Relaxed structures: Zn0.375Cd0.625Se/Zn0.5Mg0.5Se0.8125Te0.1875 on InP(001)

Each layer is strained to the substrate's lattice, and an alloy is one quasirandom cell.

A superlattice of the two layers (Cd15Mg12Se43Te5Zn21), relaxed in r2SCAN:
96
Lattice="8.3226 0 0 0 8.3226 0 0 0 35.636" pbc="T T T"
Cd 4.162 0.062 0.782
Zn 0.024 0.19 0.794
Cd 4.12 4.116 0.792
Cd 0.035 4.027 0.883
Se 1.979 0.182 2.281
Se 6.363 0.165 2.255
Se 6.214 4.044 2.406
Se 2.108 4.048 2.478
Cd 6.299 6.31 3.747
Zn 6.267 2.055 3.833
Cd 2.032 6.335 3.773
Zn 2.059 2.05 3.874
Se 4.172 1.963 5.166
Se 8.316 2.081 5.262
Se 4.173 6.365 5.29
Se 8.319 6.248 5.421
Zn 0.002 0.036 6.679
Zn 4.171 0.032 6.679
Zn 0.001 4.129 6.684
Cd 4.164 4.132 6.69
Se 2.085 0.019 8.015
Se 6.248 0.018 8.016
Se 1.96 4.167 8.149
Se 6.367 4.169 8.15
Cd 2.035 2.043 9.694
Cd 6.294 2.042 9.685
Cd 2.036 6.304 9.705
Cd 6.292 6.306 9.7
Se 4.169 2.086 11.214
Se 4.168 6.244 11.264
Se 8.32 1.949 11.357
Se 8.321 6.387 11.404
Cd 4.176 0.031 12.846
Cd 4.196 4.137 12.849
Cd 8.303 4.147 12.799
Zn 0.001 0.034 12.882
Se 1.985 0.089 14.327
Se 6.352 0.099 14.354
Se 2.069 4.053 14.391
Se 6.27 4.071 14.469
Zn 2.045 2.059 15.798
Cd 2.055 6.242 15.829
Zn 6.294 2.048 15.858
Cd 6.292 6.287 15.908
Se 4.14 2.071 17.126
Se 0.043 2.044 17.266
Se 4.144 6.203 17.422
Se 0.046 6.279 17.522
Mg 4.013 0.064 18.683
Zn 0.101 0.071 18.764
Mg 4.142 4.043 18.782
Mg 0.024 4.095 18.861
Te 6.272 0.08 20.213
Se 2.033 0.043 20.295
Se 6.218 4.044 20.283
Se 2.11 4.123 20.352
Zn 2.118 6.262 21.645
Zn 2.054 2.064 21.739
Mg 6.099 6.133 21.708
Zn 6.264 2.118 21.812
Se 4.14 2.03 23.082
Se 0.015 2.098 23.175
Te 0.048 6.234 23.223
Se 4.047 6.294 23.189
Zn 4.133 0.057 24.535
Zn 0.018 0.116 24.634
Mg 4.124 4.109 24.559
Zn 0.028 4.059 24.664
Se 6.204 0.042 25.914
Se 2.107 0.1 25.981
Se 2.048 4.043 26.047
Se 6.266 4.106 25.982
Mg 2.164 6.24 27.344
Mg 6.168 6.255 27.364
Mg 6.264 2.049 27.506
Zn 2.082 2.058 27.486
Se 4.096 2.103 28.886
Se 4.153 6.194 28.929
Se 0.095 2.021 28.952
Te 0.023 6.262 29.013
Mg 4.01 0.006 30.316
Zn 0.13 0.086 30.479
Mg 4.129 4.123 30.463
Mg 0.042 4.009 30.575
Te 6.259 0.064 31.882
Se 2.072 0.023 31.988
Se 6.223 4.059 31.961
Se 2.112 4.149 32.062
Zn 2.091 2.063 33.412
Mg 6.145 6.13 33.42
Zn 2.11 6.267 33.376
Zn 6.257 2.116 33.465
Se 0.026 2.028 34.807
Se 4.158 2.095 34.75
Se 4.07 6.246 34.865
Te 0.054 6.334 34.987
